Relaxed structures from a DFT study of these cases:
- an O vacancy with added 2 H near the interface of amorphous SiO2 on amorphous InGaZnO4 (model 2)
- an O vacancy near the interface of amorphous SiO2 on amorphous InGaZnO4 (model 2)

They can include metastable forms and reference structures, such as a clean host or a free molecule. Learned potentials proposed many of the starting structures, and made any amorphous part.

A periodic cell (Ga20H2In20O149Si35Zn20, charge +4), relaxed in r2SCAN:
246
Lattice="11 0 0 0 11 0 0 0 26.7144" pbc="T T T"
O 3.674 8.961 0.039
Zn 8.805 1.322 0.117
O 4.611 3.109 0.087
O 1.331 6.929 0.161
In 10.691 9.132 0.187
O 6.796 1.36 0.353
Zn 10.872 3.352 0.571
O 7.139 3.852 0.652
O 6.694 6.814 0.657
O 6.595 9.442 0.708
Ga 2.617 10.294 0.756
O 9.409 10.658 0.885
Zn 2.984 7.547 1.151
Zn 5.691 0.08 1.253
O 3.816 0.38 1.548
Zn 0.173 5.975 1.512
O 3.94 6.005 1.59
O 1.269 9.329 1.612
Zn 2.899 2.1 1.656
O 9.525 2.445 1.693
O 9.21 5.465 1.851
O 9.677 8.163 1.888
O 1.051 4.209 1.972
Zn 10.337 0.697 2.276
In 8.1 9.636 2.257
In 5.685 6.553 2.466
O 1.162 1.346 2.62
In 8.156 3.581 2.791
Ga 8.822 6.903 2.947
O 3.485 8.681 2.927
In 2.857 5.059 3.047
O 3.573 3.111 3.113
O 1.194 6.744 3.186
O 7.204 7.855 3.228
Ga 1.617 8.567 3.258
O 6.27 10.521 3.251
O 6.776 5.069 3.433
O 9.086 10.957 3.629
O 6.928 2.141 3.699
In 0.496 3.03 3.707
Ga 4.567 9.952 3.737
Zn 5.071 2.343 4.013
Zn 2.022 0.577 4.205
O 9.719 3.735 4.337
O 4.37 6.135 4.407
O 3.908 0.547 4.475
O 1.179 9.813 4.515
Ga 7.509 0.648 4.71
O 9.451 6.85 4.661
O 1.793 4.433 4.895
Ga 6.024 5.151 5.12
In 0.397 6.107 5.122
Zn 6.702 8.49 5.061
Zn 10.235 10.995 5.247
O 0.689 1.418 5.438
O 4.784 8.984 5.353
O 4.918 3.763 5.715
Ga 3.812 7.417 5.651
O 1.904 7.498 5.811
O 7.777 9.845 5.783
O 6.653 6.746 5.941
O 8.854 1.208 5.987
Ga 3.124 3.902 6.133
O 6.208 1.201 6.188
O 7.556 4.436 6.173
Ga 8.515 6.129 6.153
Ga 1.366 9.219 6.308
In 9.289 3.197 6.391
In 4.304 0.437 6.577
O 10.193 5.343 6.643
O 10.656 9.694 6.746
O 2.959 2.14 6.787
Ga 1.127 1.799 7.217
Zn 6.289 3.093 7.197
Ga 8.888 9.288 7.152
O 2.761 10.013 7.182
O 4.183 6.869 7.367
O 8.596 7.498 7.479
Zn 7.579 0.673 7.568
O 10.905 3.054 7.73
O 2.591 4.546 7.777
Zn 6.14 6.996 7.855
O 7.966 2.544 8.204
Zn 0.314 4.868 8.212
H 9.179 7.086 8.283
O 4.998 0.226 8.547
O 8.364 10.249 8.62
Ga 3 6.237 8.656
Zn 3.204 2.905 8.784
O 5.247 3.101 8.857
O 1.177 6.43 8.882
In 3.956 9.405 8.865
O 1.61 1.41 8.969
O 5.855 8.515 8.962
O 6.741 5.563 9.067
O 9.7 6.412 9.306
H 2.448 0.327 9.704
O 3.12 7.798 9.82
Ga 8.446 2.504 9.952
Ga 5.478 4.548 9.978
Ga 8.234 5.718 10.113
Ga 0.141 7.219 10.132
Zn 9.528 10.475 10.119
O 9.868 1.38 10.175
O 3.811 5.359 10.174
O 2.931 10.669 10.294
In 5.061 1.262 10.353
Ga 0.587 2.013 10.393
O 10.89 9.03 10.631
O 3.504 2.6 10.702
O 0.936 3.802 10.833
O 8.859 4.12 10.805
In 6.673 8.802 10.754
O 7.071 1.856 11.075
O 7.934 7.08 11.344
Ga 3.744 7.103 11.409
Ga 2.717 4.089 11.493
O 8.321 9.793 11.644
O 5.495 10.515 11.598
O 5.992 4.687 11.738
In 1.518 10.049 11.691
Zn 10.46 4.577 11.921
O 10.914 6.579 11.942
O 0.871 1.048 11.965
O 5.355 7.766 12.171
O 2.775 5.841 12.418
In 9.522 8.218 12.446
O 2.787 8.465 12.411
Zn 7.023 3.307 12.601
In 7.192 0.329 12.673
In 6.765 6.237 12.971
O 2.7 3.412 13.234
Zn 1.4 7.139 13.217
In 4.309 9.584 13.317
O 0.329 8.96 13.442
O 6.092 1.99 13.622
O 8.076 4.627 13.642
In 1.064 2.127 13.723
O 10.468 3.63 13.662
O 8.813 0.711 13.821
O 2.362 10.63 13.789
O 8.339 7.36 13.968
In 3.311 5.023 14.344
O 5.721 10.614 14.382
O 5.216 6.083 14.454
Si 1.097 9.944 14.543
Si 9.25 4.111 14.673
O 0.063 0.134 14.921
Si 5.593 1.168 14.929
O 2.041 6.584 15.085
Si 9.418 10.998 15.106
O 8.957 9.451 15.18
O 4.071 1.531 15.303
Si 8.181 8.069 15.431
O 8.568 2.957 15.548
O 4.01 8.221 15.464
O 1.629 2.646 15.581
O 6.567 8.101 15.649
Si 5.269 7.171 15.685
O 9.819 5.186 15.762
O 1.512 9.075 15.822
Si 2.495 7.823 16.063
O 6.548 1.395 16.202
Si 3.087 2.469 16.166
O 3.851 4.012 16.201
O 9.059 0.625 16.537
Si 8.042 1.87 16.613
O 8.788 7.327 16.699
O 5.041 6.27 16.994
Si 9.4 5.904 17.173
Si 4.679 4.756 17.465
O 2.616 7.564 17.622
O 3.022 1.964 17.661
O 5.997 3.929 17.778
O 8.295 5.079 18.003
O 8.075 2.445 18.105
O 10.611 6.233 18.178
O 0.649 0.834 18.428
Si 7.425 3.843 18.565
O 3.701 4.786 18.714
Si 1.915 1.814 18.819
Si 2.619 7.946 19.213
O 1.333 3.253 19.251
O 9.815 9.802 19.288
O 3.008 9.489 19.458
Si 10.801 0.073 19.598
Si 10.878 6.591 19.75
O 1.18 7.538 19.792
O 2.819 1.131 19.974
O 3.7 7.05 19.989
O 7.264 3.816 20.152
Si 3.784 5.459 20.199
O 9.883 1.149 20.413
O 0.068 5.185 20.544
O 9.718 7.461 20.475
Si 2.534 10.637 20.515
Si 9.286 9.008 20.642
O 0.939 10.505 20.618
Si 1.206 4.037 20.661
O 5.185 5.203 20.885
O 2.586 4.799 21.042
O 7.7 9.03 21.016
Si 6.473 4.431 21.419
O 0.948 2.885 21.768
Si 9.366 0.599 21.854
O 9.816 9.991 21.889
O 7.75 0.517 22.004
O 3.197 10.531 21.956
O 7.417 5.514 22.122
O 5.652 9.832 22.346
Si 7.243 9.975 22.276
O 5.965 3.259 22.409
O 10.01 1.55 22.992
Si 4.402 10.595 22.994
Si 0.45 2.278 23.158
O 4.891 1.062 23.442
O 9.579 4.875 23.44
Si 8.265 5.843 23.435
O 8.912 7.334 23.394
Si 5.325 2.585 23.703
O 7.84 9.637 23.768
O 1.373 1.202 23.979
O 3.942 3.303 24.243
O 0.542 3.486 24.238
O 3.861 9.812 24.307
O 0.813 6.056 24.42
Si 8.901 8.591 24.403
Si 10.744 4.841 24.522
O 7.416 5.584 24.763
O 6.394 2.739 24.93
O 3.111 7.261 24.889
O 10.335 9.098 24.915
Si 4.061 8.528 25.221
O 5.614 8.103 25.28
Si 1.984 6.278 25.495
Si 1.126 1.236 25.582
Si 3.383 3.436 25.737
O 8.229 8.079 25.843
O 2.657 4.855 25.94
O 10.692 1.774 26.113
O 10.203 4.817 26.087
O 1.404 10.783 26.219
O 2.297 2.274 26.277
Si 6.722 8.158 26.446
Si 6.227 2.801 26.541
In 8.197 5.479 26.61

A periodic cell (Ga20H2In20O149Si35Zn20, charge +4), relaxed in r2SCAN:
246
Lattice="11 0 0 0 11 0 0 0 26.7144" pbc="T T T"
O 4.723 3.019 0.016
In 10.897 9.127 0.042
O 1.279 6.837 0.1
O 3.627 9.116 0.121
Zn 8.979 1.133 0.206
O 6.97 1.319 0.256
Zn 10.782 3.406 0.495
O 7.213 3.805 0.598
O 6.655 6.762 0.66
O 6.782 9.343 0.882
O 9.667 10.568 1.044
Zn 5.844 10.982 0.96
Zn 2.808 7.63 1.074
Ga 2.555 10.516 1.068
O 9.873 7.899 1.4
Zn 10.96 6.328 1.623
Zn 2.494 2.454 1.669
O 3.853 6.196 1.666
O 1.513 9.076 1.708
O 4.204 0.016 1.863
O 9.664 2.416 1.881
O 1.104 4.049 1.891
O 9.136 5.344 1.96
O 1.618 0.806 2.159
In 8.467 9.186 2.267
Zn 10.53 0.599 2.493
In 5.668 6.573 2.496
In 7.949 3.409 2.637
O 3.472 3.2 3.129
In 2.74 5.168 3.078
O 1.165 6.685 3.248
O 7.315 7.658 3.306
O 6.75 1.964 3.537
In 0.053 3.31 3.53
Ga 1.573 8.506 3.462
Ga 4.505 10.161 3.509
O 6.834 5.072 3.562
Ga 8.526 6.154 3.562
O 8.94 10.684 3.648
O 3.468 8.611 3.712
O 6.292 10.141 3.844
Zn 4.918 2.28 4.011
Zn 1.973 0.782 4.236
O 0.157 1.441 4.315
O 9.364 4.118 4.35
O 4.431 6.134 4.358
O 3.879 0.531 4.588
Ga 7.412 0.529 4.594
O 1.045 9.906 4.575
O 9.591 7.106 4.665
O 1.562 4.499 4.94
Zn 6.809 8.571 5.064
Zn 10.115 10.902 5.224
Ga 5.852 5.154 5.252
In 0.172 6.101 5.403
Ga 3.681 7.523 5.422
O 4.743 3.613 5.625
O 8.771 1.238 5.798
O 1.761 7.568 5.798
Ga 2.934 3.612 5.893
O 6.633 6.786 6.086
O 4.795 8.907 6.073
O 2.334 1.846 6.16
O 7.838 9.715 6.197
O 6.202 1.063 6.268
In 9.076 3.235 6.316
O 7.202 4.318 6.321
Ga 1.223 9.245 6.308
In 4.478 10.961 6.567
O 9.75 5.314 6.907
O 10.607 9.767 6.921
O 3.985 6.423 6.995
Ga 7.951 5.937 7.134
Zn 6.173 2.857 7.198
O 2.512 10.082 7.41
Zn 7.781 0.536 7.452
Ga 1.23 2.252 7.529
Zn 5.488 7.594 7.521
Ga 8.966 9.069 7.455
O 10.704 3.071 7.67
O 2.6 3.912 7.766
H 2.124 10.869 7.843
O 8.687 7.415 8.137
O 8 2.422 8.151
Ga 2.954 5.74 8.322
Zn 10.85 4.817 8.55
O 1.176 6.249 8.521
O 4.473 0.647 8.616
O 8.377 10.207 8.844
Zn 3.503 2.468 8.883
O 5.404 3.26 8.937
O 7.177 5.594 8.895
O 1.674 1.329 9.048
O 5.602 8.692 9.009
H 0.958 10.45 9.389
Ga 0.932 7.746 9.633
In 4.005 9.83 9.597
Ga 8.674 2.846 9.791
Ga 5.731 4.878 9.813
O 4.086 5.783 9.794
Ga 8.745 6.38 9.781
O 2.729 8.08 9.803
O 0.519 9.812 9.984
O 10.008 1.63 10.14
O 9.49 4.601 10.091
Zn 9.664 10.758 10.216
O 10.336 7.409 10.345
In 7.126 9.076 10.328
In 5.506 1.677 10.502
Ga 0.741 2.028 10.54
O 3.685 2.625 10.816
O 1.076 3.822 10.839
O 6.171 10.811 11.046
O 7.467 2.317 11.119
O 7.869 7.238 11.152
Ga 3.68 7.111 11.251
O 3.546 10.596 11.412
O 5.993 4.835 11.629
O 8.707 9.824 11.639
Ga 2.769 3.92 11.671
Zn 10.594 4.685 11.917
O 5.237 7.962 11.949
In 1.602 10.156 11.914
O 0.905 1.12 12.113
O 3.009 5.672 12.269
In 9.613 8.013 12.395
O 2.599 8.219 12.463
In 7.442 0.36 12.601
Zn 7.021 3.503 12.669
O 10.742 6.326 12.838
In 6.666 6.474 12.765
In 4.218 9.501 13.196
Zn 1.419 6.947 13.324
O 0.217 9.176 13.306
O 6.072 2.002 13.398
O 2.601 3.39 13.415
O 8.107 4.847 13.515
O 10.337 3.532 13.587
O 8.935 0.782 13.848
O 8.088 7.636 13.848
In 0.908 2.146 13.919
O 2.377 10.478 13.989
O 5.716 10.63 14.067
In 3.466 5.018 14.323
O 5.254 6.218 14.381
Si 9.191 4.196 14.577
Si 1.018 9.856 14.592
Si 5.566 1.149 14.708
O 0.091 0.101 15.072
O 2.146 6.422 15.149
Si 9.441 0.039 15.166
O 4.071 1.525 15.18
O 8.886 9.542 15.313
O 8.322 3.112 15.408
Si 8.08 8.16 15.392
O 3.936 8.255 15.461
O 1.603 2.54 15.743
O 9.863 5.131 15.726
Si 5.23 7.247 15.672
O 6.495 8.212 15.765
O 1.285 8.798 15.764
O 6.538 1.335 15.983
Si 2.462 7.737 16.072
Si 3.124 2.405 16.154
O 3.885 3.954 16.173
O 9.087 0.827 16.506
Si 7.95 1.964 16.483
O 8.765 7.281 16.526
O 4.963 6.263 16.913
Si 9.397 5.907 17.087
Si 4.618 4.77 17.445
O 2.615 7.573 17.639
O 3.138 1.895 17.66
O 5.94 4.005 17.845
O 8.283 5.108 17.934
O 7.949 2.486 17.994
O 10.587 6.265 18.112
O 0.713 0.766 18.402
Si 7.407 3.896 18.53
O 3.601 4.82 18.663
Si 1.982 1.752 18.786
O 1.371 3.176 19.233
Si 2.609 7.918 19.233
O 9.847 9.756 19.248
O 3.006 9.454 19.494
Si 10.824 0.037 19.564
Si 10.863 6.554 19.697
O 1.162 7.502 19.788
O 2.856 1.087 19.975
O 3.682 7.021 20.023
O 7.354 3.866 20.128
Si 3.757 5.423 20.175
O 9.882 1.108 20.361
O 9.697 7.41 20.436
O 0.068 5.124 20.451
Si 2.531 10.611 20.533
Si 1.204 3.978 20.628
Si 9.278 8.964 20.591
O 0.935 10.496 20.628
O 5.185 5.127 20.791
O 7.685 8.996 20.948
O 2.579 4.743 21.033
Si 6.487 4.415 21.375
Si 9.351 0.552 21.797
O 0.928 2.858 21.771
O 9.791 9.944 21.844
O 7.732 0.48 21.93
O 3.16 10.52 21.99
O 7.35 5.503 22.17
Si 7.211 9.941 22.202
O 5.986 3.202 22.321
O 5.618 9.787 22.274
O 9.998 1.48 22.955
Si 4.402 10.555 22.981
Si 0.426 2.219 23.149
O 4.944 1.012 23.416
O 9.603 4.897 23.383
Si 8.261 5.829 23.446
O 8.893 7.326 23.381
Si 5.379 2.537 23.63
O 7.777 9.616 23.709
O 1.351 1.15 23.995
O 4.005 3.258 24.195
O 0.473 3.41 24.251
O 3.86 9.823 24.318
O 0.912 5.954 24.363
Si 8.859 8.605 24.36
Si 10.755 4.821 24.475
O 6.48 2.696 24.834
O 7.475 5.543 24.809
O 10.269 9.199 24.833
O 3.133 7.291 24.999
Si 4.02 8.615 25.336
O 5.586 8.225 25.402
Si 2.031 6.212 25.492
Si 1.167 1.18 25.604
Si 3.473 3.379 25.698
O 8.194 8.062 25.793
O 2.765 4.806 25.931
O 10.193 4.834 26.039
O 10.746 1.732 26.18
O 2.368 2.23 26.246
O 1.476 10.726 26.262
Si 6.335 2.753 26.436
Si 6.745 8.133 26.495
In 8.265 5.566 26.668

A periodic cell (Ga20H2In20O149Si35Zn20, charge +4), relaxed in r2SCAN:
246
Lattice="11 0 0 0 11 0 0 0 26.7144" pbc="T T T"
O 1.327 7.037 0.028
In 0.046 9.133 -0.001
Zn 9.002 1.166 0.196
O 7.011 1.406 0.187
O 3.583 9.156 0.172
Zn 10.723 3.496 0.479
O 7.247 3.898 0.525
O 6.718 6.865 0.666
Zn 5.904 0.092 0.927
O 6.833 9.435 0.91
O 9.808 10.613 1.005
Ga 2.609 10.597 1.131
Zn 2.745 7.716 1.243
O 9.922 7.874 1.257
Zn 2.426 2.66 1.598
Zn 0.035 6.338 1.613
O 3.964 6.345 1.677
O 9.611 2.482 1.812
O 4.306 0.052 1.882
O 1.024 4.21 1.865
O 1.509 9.255 1.872
O 9.169 5.356 1.974
In 8.607 9.206 2.144
O 1.722 0.959 2.151
Zn 10.688 0.779 2.299
In 5.778 6.692 2.517
In 7.902 3.466 2.573
O 3.449 3.383 3.014
O 1.355 6.841 3.017
In 2.813 5.341 3.105
O 7.533 7.69 3.302
O 6.629 2.023 3.417
Ga 4.521 10.27 3.547
O 8.688 10.79 3.489
In 0.021 3.529 3.554
O 6.84 5.143 3.579
Ga 8.666 6.095 3.645
Ga 1.523 8.597 3.645
Zn 4.827 2.44 3.912
O 3.434 8.819 3.866
O 0.09 1.571 4.141
Zn 1.907 0.967 4.276
O 6.184 10.116 4.258
O 9.249 4.16 4.368
O 4.489 6.34 4.361
O 3.824 0.694 4.534
Ga 7.297 0.671 4.526
O 9.855 7.038 4.642
O 0.741 10.021 4.784
O 1.529 4.647 4.946
Zn 9.971 10.994 4.932
Zn 7.302 8.62 5.02
Ga 5.798 5.254 5.237
O 4.679 3.702 5.535
Ga 3.698 7.692 5.48
O 1.771 7.772 5.604
O 8.737 1.333 5.7
Ga 2.903 3.783 5.924
In 0.218 6.171 5.867
O 2.243 2.009 6.089
O 6.667 6.964 6.08
O 8.494 9.686 6.109
O 6.229 1.097 6.261
In 8.985 3.325 6.362
O 7.054 4.394 6.361
Ga 1.121 9.292 6.448
In 4.382 0.181 6.496
O 4.41 9.083 6.55
O 4.035 6.429 6.932
O 9.501 5.377 7.064
Zn 6.133 2.866 7.207
Ga 7.754 5.967 7.263
Zn 7.858 0.527 7.375
Ga 1.231 2.488 7.524
Zn 5.519 7.684 7.514
O 2.226 10.377 7.476
O 10.635 3.178 7.702
O 10.839 8.781 7.669
Ga 8.971 8.947 7.678
O 2.598 3.978 7.793
O 1.063 6.159 7.821
H 1.808 0.098 8.023
O 7.961 2.383 8.126
Ga 2.868 6.089 8.293
O 8.252 7.467 8.424
O 4.429 0.586 8.564
Zn 10.763 4.878 8.664
Zn 3.429 2.558 8.92
O 5.346 3.133 8.943
O 8.256 10.217 8.863
O 1.631 1.462 8.997
O 7.063 5.409 8.977
In 3.659 9.617 9.088
Ga 0.552 7.833 9.161
O 2.416 7.869 9.195
O 5.4 8.484 9.191
Ga 8.517 2.627 9.841
O 4.019 5.771 9.787
O 10.486 6.478 9.847
Ga 5.593 4.716 9.855
Ga 8.595 6.095 9.871
O 9.917 1.461 10.15
Zn 9.632 10.581 10.254
In 5.273 1.337 10.421
O 9.179 4.298 10.378
In 6.971 8.902 10.42
Ga 0.646 1.944 10.508
O 0.019 9.152 10.528
O 3.688 2.642 10.855
O 0.966 3.733 10.915
O 3.381 10.527 10.942
O 7.24 2.051 11.104
H 10.957 6.405 11.298
Ga 3.902 6.923 11.289
O 8.063 7.162 11.257
O 5.946 10.587 11.329
Ga 2.665 3.845 11.719
O 5.957 4.822 11.656
O 8.515 9.786 11.695
In 1.541 10.008 11.718
Zn 10.344 4.384 11.985
O 5.431 7.823 11.97
O 0.884 1.003 12.063
O 2.774 8.177 12.11
O 3.032 5.597 12.318
O 10.9 6.345 12.312
In 9.645 8.165 12.417
Zn 6.875 3.391 12.6
In 7.385 0.362 12.658
In 4.378 9.654 12.715
In 6.821 6.355 12.854
Zn 1.565 7.016 13.178
O 0.412 8.846 13.419
O 2.587 3.327 13.466
O 8.138 4.655 13.47
O 6.09 1.954 13.569
O 10.378 3.451 13.699
O 2.47 10.38 13.731
O 8.995 0.735 13.803
In 0.959 2.013 13.897
O 8.352 7.417 13.928
O 5.677 10.547 14.101
In 3.473 4.975 14.354
O 5.321 6.109 14.391
Si 1.2 9.792 14.533
Si 9.159 4.062 14.634
Si 5.579 1.027 14.819
O 0.181 0.013 14.907
O 2.159 6.5 15.039
Si 9.529 10.984 15.102
O 8.965 9.485 15.226
O 4.096 1.428 15.302
Si 8.228 8.071 15.421
O 8.281 3.001 15.456
O 4.073 8.15 15.56
O 9.793 5.082 15.73
Si 5.338 7.141 15.687
O 6.636 8.071 15.719
O 1.607 2.399 15.752
O 1.539 8.941 15.838
O 6.604 1.121 16.072
Si 2.575 7.726 16.075
Si 3.12 2.345 16.204
O 3.863 3.91 16.189
O 9.211 0.758 16.465
Si 7.998 1.822 16.529
O 8.919 7.3 16.629
O 5.125 6.135 16.93
Si 9.383 5.834 17.132
Si 4.661 4.678 17.465
O 2.63 7.435 17.634
O 3.141 1.918 17.733
O 5.913 3.795 17.873
O 8.178 5.049 17.858
O 8.018 2.391 18.026
O 10.55 6.075 18.207
O 0.719 0.77 18.433
Si 7.405 3.795 18.523
O 3.637 4.814 18.668
Si 1.982 1.75 18.848
Si 2.593 7.889 19.204
O 1.38 3.181 19.289
O 9.819 9.769 19.272
O 2.997 9.432 19.435
Si 10.833 0.022 19.585
Si 10.861 6.53 19.747
O 1.122 7.527 19.728
O 2.847 1.056 20.027
O 7.407 3.846 20.123
O 3.637 7.017 20.053
Si 3.807 5.427 20.174
O 9.934 1.121 20.393
O 9.69 7.412 20.454
Si 2.536 10.553 20.529
O 0.156 5.159 20.573
Si 9.273 8.972 20.622
O 0.94 10.429 20.621
Si 1.271 3.986 20.689
O 5.285 5.218 20.707
O 7.683 9.02 20.992
O 2.686 4.693 21.065
Si 6.538 4.459 21.345
Si 9.38 0.575 21.822
O 0.98 2.863 21.817
O 7.757 0.526 21.922
O 9.802 9.96 21.865
O 3.166 10.407 21.984
O 7.414 5.52 22.158
Si 7.226 9.997 22.231
O 5.95 3.276 22.271
O 5.638 9.849 22.34
O 10.022 1.502 22.985
Si 4.384 10.606 22.993
Si 0.444 2.254 23.19
O 4.849 1.116 23.318
O 9.668 4.998 23.372
Si 8.303 5.893 23.44
O 8.891 7.409 23.366
Si 5.338 2.616 23.579
O 7.819 9.713 23.735
O 1.383 1.199 24.029
O 3.997 3.373 24.172
O 0.476 3.464 24.272
O 0.993 6.014 24.338
Si 8.898 8.682 24.358
O 3.88 9.966 24.393
Si 10.814 4.908 24.468
O 6.468 2.743 24.761
O 7.531 5.605 24.81
O 10.32 9.245 24.82
O 3.197 7.396 24.933
O 5.598 8.363 25.444
Si 4.022 8.722 25.382
Si 2.098 6.34 25.465
Si 1.218 1.256 25.636
Si 3.503 3.501 25.688
O 8.212 8.155 25.784
O 2.815 4.935 25.957
O 10.249 4.962 26.03
O 10.792 1.794 26.21
O 2.392 2.356 26.239
O 1.549 10.813 26.302
Si 6.37 2.845 26.365
Si 6.775 8.236 26.503
O 4.766 3.114 26.688
In 8.331 5.694 26.673

A periodic cell (Ga20H2In20O149Si35Zn20, charge +2), relaxed in r2SCAN:
246
Lattice="11 0 0 0 11 0 0 0 26.7144" pbc="T T T"
In 10.982 9.022 0.009
In 8.406 5.784 0.057
Zn 9.017 1.163 0.193
O 6.993 1.458 0.191
O 3.515 9.034 0.166
Zn 10.768 3.523 0.55
O 7.252 3.95 0.539
O 6.716 6.894 0.725
Zn 5.872 0.149 0.93
O 6.772 9.466 0.883
O 9.728 10.538 0.926
Ga 2.54 10.497 1.09
Zn 2.644 7.553 1.231
O 9.73 7.804 1.26
Zn 2.412 2.532 1.671
O 3.946 6.231 1.68
O 4.216 0.055 1.789
O 9.622 2.443 1.839
O 1.409 9.183 1.828
O 1.075 4.08 1.956
O 1.62 0.847 2.147
O 9.101 5.319 2.074
In 8.477 9.22 2.205
Zn 10.597 0.69 2.337
Zn 10.729 6.554 2.28
In 7.9 3.439 2.558
In 5.721 6.646 2.552
O 3.505 3.284 3.013
O 1.479 6.829 2.954
In 2.824 5.218 3.144
O 6.62 2.023 3.381
O 7.457 7.639 3.418
O 8.944 10.843 3.436
Ga 4.559 10.267 3.453
In 0.01 3.525 3.632
O 6.77 5.072 3.625
Ga 1.59 8.599 3.633
O 3.495 8.779 3.727
O 6.358 10.188 3.745
Ga 8.505 6.006 3.778
Zn 4.836 2.392 4.026
Zn 1.952 0.826 4.204
O 0.228 1.636 4.31
Ga 7.396 0.649 4.363
O 9.187 4.082 4.404
O 4.444 6.255 4.408
O 10.052 6.779 4.398
O 3.858 0.625 4.499
O 0.898 10.007 4.698
Zn 10.125 0.092 5.011
O 1.543 4.605 5.041
Zn 6.878 8.669 5.077
Ga 5.761 5.15 5.294
Ga 3.712 7.719 5.412
O 1.769 7.726 5.542
O 8.665 1.306 5.603
O 4.614 3.665 5.617
In 0.294 6.179 5.953
O 5.009 9.025 5.967
O 8.356 9.525 5.96
Ga 2.818 3.683 6.12
O 6.637 6.747 6.146
O 6.176 0.946 6.251
O 2.49 1.856 6.359
In 9.069 3.212 6.374
O 7.093 4.226 6.371
In 4.27 0.091 6.523
Ga 1.041 9.32 6.498
O 0.037 0.16 6.963
O 3.926 6.721 7.033
O 9.589 5.344 7.118
Zn 7.848 0.33 7.192
Zn 6.177 2.686 7.223
Ga 7.78 5.782 7.237
Ga 9.526 8.868 7.21
O 2.624 9.872 7.301
Ga 1.017 1.665 7.445
O 10.906 3.103 7.436
Zn 5.5 7.755 7.465
H 10.313 0.006 7.64
O 2.725 4.203 7.895
O 8.06 2.282 8.104
O 1.01 6.282 8.15
O 8.452 7.538 8.188
Ga 2.949 6.021 8.386
H 7.672 8.092 8.362
O 8.996 10.282 8.365
O 4.436 0.606 8.612
Zn 10.96 4.612 8.653
Zn 3.36 2.609 8.877
O 5.416 3.129 8.947
O 7.149 5.491 8.996
O 5.564 8.772 9.033
O 1.706 1.494 9.13
In 3.576 9.715 9.182
Ga 0.709 7.773 9.408
O 2.603 7.738 9.638
Ga 8.611 2.632 9.798
O 4.173 5.795 9.824
Ga 5.666 4.702 9.875
Ga 8.698 6.11 9.889
O 0.466 9.518 10.06
Zn 9.759 10.519 10.093
O 9.966 1.47 10.209
O 9.444 4.354 10.153
O 10.29 7.02 10.261
In 5.307 1.383 10.4
Ga 0.683 2 10.549
In 6.745 8.831 10.707
O 3.735 2.68 10.836
O 1.029 3.822 10.858
O 7.338 2.114 11.082
O 3.459 10.49 11.094
Ga 3.666 7.049 11.22
O 7.855 7.061 11.229
O 6.003 10.674 11.4
O 8.602 9.697 11.493
Ga 2.728 3.88 11.694
O 5.982 4.736 11.689
In 1.534 10.101 11.758
Zn 10.575 4.633 11.97
O 5.275 7.86 11.973
O 0.93 1.096 12.116
O 2.995 5.638 12.287
In 9.628 7.941 12.296
O 2.667 8.217 12.373
In 7.563 0.403 12.52
Zn 6.934 3.366 12.652
In 6.707 6.316 12.873
O 10.759 6.295 12.858
In 4.269 9.651 12.924
Zn 1.45 6.976 13.259
O 0.235 9.103 13.275
O 2.587 3.359 13.446
O 6.173 1.865 13.528
O 8.092 4.706 13.534
O 10.344 3.449 13.635
O 9.012 0.707 13.834
O 8.137 7.581 13.847
O 2.397 10.477 13.839
In 0.94 2.064 13.934
O 5.619 10.495 14.214
In 3.439 5.002 14.334
O 5.258 6.16 14.433
Si 1.079 9.828 14.501
Si 9.179 4.084 14.61
Si 5.6 1.012 14.802
O 0.147 0.052 15.043
O 2.139 6.429 15.13
Si 9.5 10.985 15.168
O 4.125 1.509 15.253
O 8.915 9.504 15.332
O 8.296 3.018 15.447
Si 8.13 8.109 15.385
O 3.979 8.201 15.557
Si 5.259 7.207 15.716
O 1.369 8.831 15.721
O 1.626 2.471 15.767
O 9.843 5.031 15.758
O 6.555 8.129 15.792
O 6.58 1.172 16.088
Si 2.488 7.726 16.07
Si 3.147 2.381 16.188
O 3.875 3.947 16.195
O 9.165 0.787 16.513
Si 7.973 1.87 16.536
O 8.841 7.24 16.516
O 5.037 6.215 16.969
Si 9.388 5.843 17.099
Si 4.631 4.732 17.47
O 2.552 7.541 17.648
O 3.158 1.909 17.711
O 5.913 3.898 17.887
O 8.223 5.076 17.909
O 7.977 2.438 18.037
O 10.553 6.182 18.161
O 0.731 0.768 18.428
Si 7.396 3.848 18.548
O 3.601 4.819 18.675
Si 1.995 1.756 18.825
Si 2.563 7.923 19.23
O 1.379 3.183 19.264
O 9.838 9.77 19.263
O 2.979 9.456 19.496
Si 10.83 0.04 19.582
Si 10.835 6.55 19.728
O 1.111 7.531 19.789
O 2.857 1.08 20.02
O 3.631 7.032 20.03
O 7.372 3.885 20.151
Si 3.765 5.441 20.177
O 9.903 1.13 20.367
O 9.658 7.421 20.439
O 0.094 5.143 20.507
Si 9.254 8.984 20.608
Si 2.527 10.598 20.567
Si 1.226 3.986 20.664
O 5.228 5.211 20.739
O 0.93 10.488 20.65
O 7.661 9.046 20.963
O 2.617 4.734 21.055
Si 6.478 4.447 21.383
Si 9.361 0.584 21.805
O 0.946 2.857 21.787
O 9.783 9.97 21.845
O 7.738 0.54 21.9
O 3.147 10.477 22.026
Si 7.203 10.013 22.216
O 5.882 3.232 22.262
O 7.312 5.491 22.254
O 5.612 9.877 22.319
O 10.011 1.501 22.965
Si 4.376 10.612 23.039
Si 0.433 2.253 23.182
O 4.857 1.104 23.411
O 9.602 4.982 23.387
O 8.808 7.403 23.356
Si 8.245 5.882 23.506
Si 5.309 2.627 23.621
O 7.8 9.726 23.709
O 1.371 1.211 24.026
O 3.962 3.382 24.189
O 0.453 3.469 24.238
O 0.928 6.006 24.272
Si 8.853 8.673 24.356
O 3.88 9.93 24.412
Si 10.765 4.894 24.474
O 6.459 2.808 24.768
O 3.188 7.354 24.814
O 10.293 9.187 24.803
O 7.543 5.632 24.913
Si 2.035 6.369 25.391
O 5.561 8.295 25.445
Si 3.984 8.654 25.378
Si 1.209 1.257 25.645
Si 3.464 3.532 25.712
O 8.159 8.183 25.778
O 2.733 4.956 25.925
O 10.23 4.919 26.034
O 10.793 1.823 26.211
O 2.39 2.351 26.252
O 1.527 10.797 26.263
Si 6.365 2.912 26.382
Si 6.73 8.235 26.52
O 1.278 7.14 26.605
O 4.757 3.188 26.686
